Relaxed point defects in Pd2Cu (I4/mmm)

Each is one defect in a periodic cell, named by the atoms that it adds and removes. Nearby atoms may have rearranged, and its site needn't be the most stable one. Unless it was free, the lattice is the bulk crystal's, which may come from another functional.

One Pd vacancy (Cu17Pd33), relaxed in r2SCAN:
50
Lattice="-4.1002 6.8337 -5.5469 -6.8337 -4.1002 -5.5469 -6.8337 -4.1002 5.5469" pbc="T T T"
Pd -12.284 1.381 -9.297
Pd -9.582 1.383 -9.297
Pd -13.662 0.001 -7.306
Pd -10.928 0.041 -7.309
Pd -8.202 0.006 -7.306
Pd -8.241 2.74 -7.309
Cu -12.297 -1.362 -5.552
Cu -12.264 1.401 -5.581
Cu -9.601 1.403 -5.581
Cu -6.838 1.37 -5.552
Cu -6.834 -4.1 -5.538
Cu -15.045 -1.367 -5.541
Cu -9.563 -1.37 -5.546
Cu -6.833 -1.377 -5.541
Cu -6.831 4.104 -5.546
Pd -13.672 -2.732 -3.782
Pd -10.929 -2.735 -3.782
Pd -8.186 -2.75 -3.751
Pd -5.483 -2.748 -3.751
Pd -13.671 0.004 -3.79
Pd -10.934 0.005 -3.799
Pd -8.205 -0.004 -3.79
Pd -5.469 -0.005 -3.782
Pd -8.205 2.733 -3.799
Pd -5.465 2.738 -3.782
Pd -12.297 -4.103 -1.764
Pd -9.526 -4.106 -1.762
Pd -12.304 -1.364 -1.764
Pd -9.566 -1.372 -1.76
Pd -6.84 -1.408 -1.762
Pd -4.106 -1.368 -1.76
Pd -12.299 1.368 -1.768
Pd -9.568 1.368 -1.768
Pd -6.837 1.363 -1.764
Pd -4.097 1.37 -1.764
Cu -10.937 -5.471 0.001
Cu -8.166 -2.77 -0.034
Cu -5.503 -2.768 -0.034
Cu -10.929 -2.737 -0.005
Cu -10.934 0.01 0.005
Cu -8.205 0.003 0.001
Cu -5.471 -0.005 -0.005
Cu -2.723 0 0.005
Pd -9.562 -4.1 1.748
Pd -6.833 -1.372 1.748
Pd -6.834 -4.1 1.758
Pd -9.563 -1.363 1.757
Pd -4.096 -1.371 1.757
Pd -8.199 -2.735 3.779
Pd -5.469 -2.735 3.779

One Cu vacancy (Cu16Pd34), relaxed in r2SCAN:
50
Lattice="-4.1002 6.8337 -5.5469 -6.8337 -4.1002 -5.5469 -6.8337 -4.1002 5.5469" pbc="T T T"
Pd -12.283 1.383 -9.427
Pd -9.583 1.384 -9.427
Pd -13.654 0.018 -7.329
Pd -10.939 0.025 -7.347
Pd -8.219 0.014 -7.329
Pd -8.226 2.728 -7.347
Cu -14.954 -1.353 -5.547
Cu -12.288 -1.342 -5.547
Cu -9.592 -1.327 -5.547
Cu -6.847 -1.287 -5.547
Cu -12.281 1.389 -5.547
Cu -9.589 1.386 -5.547
Cu -6.858 1.38 -5.547
Cu -6.874 4.075 -5.547
Pd -8.185 -2.751 -3.88
Pd -5.484 -2.749 -3.88
Pd -13.664 -2.743 -3.787
Pd -10.937 -2.724 -3.787
Pd -13.654 0.018 -3.765
Pd -8.219 0.014 -3.765
Pd -5.457 0.003 -3.787
Pd -5.477 2.731 -3.787
Pd -10.939 0.025 -3.746
Pd -8.226 2.728 -3.746
Pd -12.291 -4.097 -1.76
Pd -9.542 -4.095 -1.801
Pd -6.834 -4.1 -1.831
Pd -12.31 -1.37 -1.76
Pd -9.549 -1.38 -1.782
Pd -6.828 -1.392 -1.801
Pd -4.114 -1.385 -1.782
Pd -6.831 1.357 -1.76
Pd -4.103 1.376 -1.76
Pd -12.283 1.383 -1.667
Pd -9.583 1.384 -1.667
Cu -10.894 -5.442 0
Cu -8.178 -2.753 0
Cu -5.486 -2.756 0
Cu -10.909 -2.746 0
Cu -10.92 -0.08 0
Cu -8.176 -0.04 0
Cu -5.48 -0.025 0
Cu -2.814 -0.014 0
Pd -9.542 -4.095 1.801
Pd -6.834 -4.1 1.831
Pd -9.549 -1.38 1.782
Pd -6.828 -1.392 1.801
Pd -4.114 -1.385 1.782
Pd -8.185 -2.751 3.88
Pd -5.484 -2.749 3.88
